Relaxed point defects in SiNaBa3SrS4 (I-4)

Each is one defect in a periodic cell, named by the atoms that it adds and removes. Nearby atoms may have rearranged, and its site needn't be the most stable one. Unless it was free, the lattice is the bulk crystal's, which may come from another functional.

One S vacancy (Ba24Na8S31Si8Sr8, net moment 1 μB), relaxed in r2SCAN:
79
Lattice="0 0 12.4862 13.9487 0 12.4862 0 13.9487 12.4862" pbc="T T T"
Ba 1.991 0.629 4.608
Ba 3.601 3.494 7.647
S 2.218 0.718 7.713
S 0.724 4.894 7.768
S 6.333 2 7.862
Na 2.581 0.852 10.539
Ba 5.008 6.341 10.655
S 3.632 3.545 10.791
S 8.971 0.64 10.875
Sr 6.298 2.063 10.889
Ba 0.76 4.849 10.965
S 2.125 7.679 10.985
Si 1.174 0.345 13.361
Ba 3.25 3.288 13.87
Ba 9.092 0.759 13.994
S 6.225 2.113 14.013
S 0.661 4.987 14.096
Ba 7.653 4.959 14.128
Sr 1.965 7.691 14.085
Ba 6.387 9.035 14.127
S 10.407 3.629 14.189
S 3.535 10.275 14.194
Na 13.069 2.578 14.424
Na 0.86 11.375 14.43
Na 9.552 7.834 16.796
S 3.357 3.469 16.976
Na 4.339 6.094 16.95
Sr 0.663 4.907 17.13
S 11.948 6.338 17.105
S 1.994 7.603 17.088
S 9.051 0.722 17.191
Ba 6.208 2.13 17.222
S 4.883 13.225 17.191
S 13.226 2.224 17.257
Ba 10.43 3.609 17.321
Ba 3.514 10.334 17.32
S 0.716 11.72 17.262
Si 6.572 8.123 17.846
Si 7.288 5.792 17.85
Si 8.118 7.325 19.542
Si 5.798 6.614 19.585
Ba 10.34 10.446 20.146
Ba 11.816 6.217 20.23
Ba 2.117 7.74 20.228
Sr 9.034 0.679 20.327
S 13.228 9.057 20.264
Sr 4.912 13.27 20.328
Ba 13.301 2.002 20.374
S 10.483 3.368 20.44
S 3.461 10.579 20.445
S 7.608 11.95 20.35
Ba 0.643 11.95 20.379
Na 7.835 4.385 20.652
Na 6.118 9.565 20.652
Na 11.373 13.101 23.039
Ba 8.995 7.624 23.329
S 10.341 10.441 23.268
S 11.872 6.259 23.441
Sr 7.654 11.893 23.368
S 4.979 13.315 23.362
Ba 10.491 3.361 23.55
S 7.676 4.772 23.519
Ba 13.193 9.115 23.456
S 6.258 9.174 23.519
Ba 3.464 10.589 23.557
Si 13.618 1.177 24.129
Si 0.362 12.795 24.12
Si 12.794 13.605 25.836
S 9.188 7.687 26.446
Ba 10.597 10.507 26.387
S 7.686 11.854 26.502
Ba 4.831 13.178 26.48
Sr 11.882 6.298 26.566
S 13.302 8.977 26.588
S 10.579 10.488 29.504
Sr 13.255 9.042 29.63
Ba 11.944 13.307 29.572
Ba 7.729 11.823 29.722
S 11.728 13.236 32.687
